Relaxed crystal structures

Li2Ti3VN6 (Pm), relaxed in r2SCAN:
{"group": "Pm", "cell": {"a": 5.92, "b": 4.129, "c": 6.013, "beta": 117.72}, "sites": [["Li", "1a", 0, 0, 0], ["Li", "1b", 0.3029, 0.5, 0.2993], ["Ti", "1a", 0.331, 0, 0.6439], ["Ti", "1a", 0.6509, 0, 0.312], ["Ti", "1b", 0.986, 0.5, 0.6482], ["V", "1b", 0.6626, 0.5, 0.9756], ["N", "1a", 0.3513, 0, 0.3406], ["N", "1a", 0.6258, 0, 0.9765], ["N", "1a", 0.9859, 0, 0.6286], ["N", "1b", 0.3282, 0.5, 0.6805], ["N", "1b", 0.6976, 0.5, 0.3127], ["N", "1b", 0.9416, 0.5, 0.9506]]}

LiTi2N3 (Cmcm), relaxed in r2SCAN:
{"group": "Cmcm", "cell": {"a": 10.343, "b": 6.238, "c": 4.136}, "sites": [["Li", "4c", 0, 0.1479, 0.25], ["Ti", "8g", 0.1618, 0.6705, 0.25], ["N", "4c", 0, 0.8014, 0.25], ["N", "8g", 0.1821, 0.3521, 0.25]]}

Ti2VN4 (Fd-3m), relaxed in r2SCAN:
{"group": "Fd-3m", "origin": 2, "cell": {"a": 8.359}, "sites": [["V", "8a", 0.125, 0.125, 0.125], ["Ti", "16d", 0.5, 0.5, 0.5], ["N", "32e", 0.2525, 0.2525, 0.2525]]}

Li2CrTi3N6 (Pm), relaxed in r2SCAN:
{"group": "Pm", "cell": {"a": 5.952, "b": 4.145, "c": 5.951, "beta": 117.86}, "sites": [["Li", "1a", 0, 0, 0], ["Li", "1b", 0.3048, 0.5, 0.2969], ["Ti", "1a", 0.3343, 0, 0.6485], ["Ti", "1a", 0.6539, 0, 0.3143], ["Ti", "1b", 0.9899, 0.5, 0.6631], ["Cr", "1b", 0.6627, 0.5, 0.9875], ["N", "1a", 0.3546, 0, 0.3457], ["N", "1a", 0.6369, 0, 0.9824], ["N", "1a", 0.9918, 0, 0.622], ["N", "1b", 0.3382, 0.5, 0.7011], ["N", "1b", 0.6924, 0.5, 0.3164], ["N", "1b", 0.9447, 0.5, 0.9514]]}

LiMgTi3VN6 (C2), relaxed in r2SCAN:
{"group": "C2", "cell": {"a": 5.175, "b": 8.917, "c": 5.142, "beta": 109.87}, "sites": [["V", "2a", 0, 0, 0], ["Li", "2a", 0, 0.3319, 0], ["Mg", "2a", 0, 0.6639, 0], ["Ti", "2b", 0, 0.4961, 0.5], ["Ti", "2b", 0, 0.1668, 0.5], ["Ti", "2b", 0, 0.8332, 0.5], ["N", "4c", 0.2634, 0.4996, 0.2634], ["N", "4c", 0.2457, 0.8364, 0.2603], ["N", "4c", 0.2491, 0.1585, 0.2589]]}

Li2Ti3VN6 (C2/m), relaxed in r2SCAN:
{"group": "C2/m", "cell": {"a": 5.133, "b": 8.883, "c": 5.041, "beta": 109.71}, "sites": [["V", "2a", 0, 0, 0], ["Li", "4g", 0, 0.3346, 0], ["Ti", "2d", 0, 0.5, 0.5], ["Ti", "4h", 0, 0.1692, 0.5], ["N", "4i", 0.7706, 0, 0.2562], ["N", "8j", 0.2449, 0.1585, 0.2588]]}

Li3MgTi6V2N12 (P-1), relaxed in r2SCAN:
{"group": "P-1", "cell": {"a": 5.096, "b": 5.134, "c": 10.221, "alpha": 99.69, "beta": 100.38, "gamma": 119.14}, "sites": [["Li", "1a", 0, 0, 0], ["Mg", "1b", 0, 0, 0.5], ["Ti", "2i", 0.6557, 0.3216, 0.0023], ["Ti", "2i", 0.6766, 0.3374, 0.502], ["V", "2i", 0.4709, 0.482, 0.2391], ["Li", "2i", 0.8313, 0.1627, 0.2505], ["Ti", "2i", 0.1652, 0.8438, 0.2481], ["N", "2i", 0.2693, 0.2612, 0.3742], ["N", "2i", 0.5569, 0.9026, 0.3751], ["N", "2i", 0.9148, 0.5843, 0.3759], ["N", "2i", 0.7323, 0.7229, 0.1269], ["N", "2i", 0.4113, 0.0837, 0.1239], ["N", "2i", 0.1026, 0.4396, 0.1269]]}

Li3CrTi4N8 (C2/m), relaxed in PBEsol:
{"group": "C2/m", "cell": {"a": 10.05, "b": 5.884, "c": 10.231, "beta": 110.34}, "sites": [["Li", "4e", 0.25, 0.25, 0], ["Li", "4f", 0.25, 0.25, 0.5], ["Li", "4i", 0.2489, 0, 0.254], ["Cr", "4i", 0.2707, 0, 0.749], ["Ti", "2a", 0, 0, 0], ["Ti", "2b", 0, 0.5, 0], ["Ti", "2c", 0, 0, 0.5], ["Ti", "2d", 0, 0.5, 0.5], ["Ti", "8j", 0.0106, 0.2444, 0.7529], ["N", "4i", 0.1067, 0, 0.3686], ["N", "4i", 0.1189, 0, 0.8761], ["N", "4i", 0.373, 0, 0.6346], ["N", "4i", 0.3851, 0, 0.1271], ["N", "8j", 0.1226, 0.2477, 0.6252], ["N", "8j", 0.1247, 0.2638, 0.1317]]}

LiTi2VN4 (I-4m2), relaxed in r2SCAN:
{"group": "I-4m2", "cell": {"a": 4.153, "c": 8.252}, "sites": [["V", "2a", 0, 0, 0], ["Ti", "2b", 0, 0, 0.5], ["Li", "2c", 0, 0.5, 0.25], ["Ti", "2d", 0, 0.5, 0.75], ["N", "4e", 0, 0, 0.2487], ["N", "4f", 0, 0.5, 0.9958]]}

MgTi2VN4 (I-4m2), relaxed in PBEsol:
{"group": "I-4m2", "cell": {"a": 4.17, "c": 8.378}, "sites": [["V", "2a", 0, 0, 0], ["Ti", "2b", 0, 0, 0.5], ["Mg", "2c", 0, 0.5, 0.25], ["Ti", "2d", 0, 0.5, 0.75], ["N", "4e", 0, 0, 0.2514], ["N", "4f", 0, 0.5, 0.9992]]}

LiMg2Ti4VN8 (P-4m2), relaxed in PBEsol:
{"group": "P-4m2", "cell": {"a": 4.162, "c": 8.471}, "sites": [["V", "1a", 0, 0, 0], ["Ti", "1b", 0.5, 0.5, 0], ["Li", "1c", 0.5, 0.5, 0.5], ["Ti", "1d", 0, 0, 0.5], ["Mg", "2g", 0, 0.5, 0.2605], ["Ti", "2g", 0, 0.5, 0.7424], ["N", "2e", 0, 0, 0.25], ["N", "2f", 0.5, 0.5, 0.2356], ["N", "2g", 0, 0.5, 0.9978], ["N", "2g", 0, 0.5, 0.5138]]}

LiMgTi4V2N8 (C222), relaxed in PBEsol:
{"group": "C222", "cell": {"a": 5.855, "b": 8.283, "c": 5.864}, "sites": [["Mg", "2a", 0, 0, 0], ["Ti", "2b", 0, 0.5, 0], ["Li", "2c", 0.5, 0, 0.5], ["Ti", "2d", 0, 0, 0.5], ["V", "4k", 0.25, 0.25, 0.2698], ["Ti", "4k", 0.25, 0.25, 0.7487], ["N", "4g", 0, 0.2529, 0], ["N", "4h", 0, 0.251, 0.5], ["N", "8l", 0.2511, 0.0006, 0.2506]]}

LiMgTi4V2N8 (C222), relaxed in r2SCAN:
{"group": "C222", "cell": {"a": 5.912, "b": 8.382, "c": 5.907}, "sites": [["Mg", "2a", 0, 0, 0], ["Ti", "2b", 0, 0.5, 0], ["Li", "2c", 0.5, 0, 0.5], ["Ti", "2d", 0, 0, 0.5], ["V", "4k", 0.25, 0.25, 0.256], ["Ti", "4k", 0.25, 0.25, 0.745], ["N", "4g", 0, 0.2543, 0], ["N", "4h", 0, 0.246, 0.5], ["N", "8l", 0.2498, -0.0028, 0.2498]]}
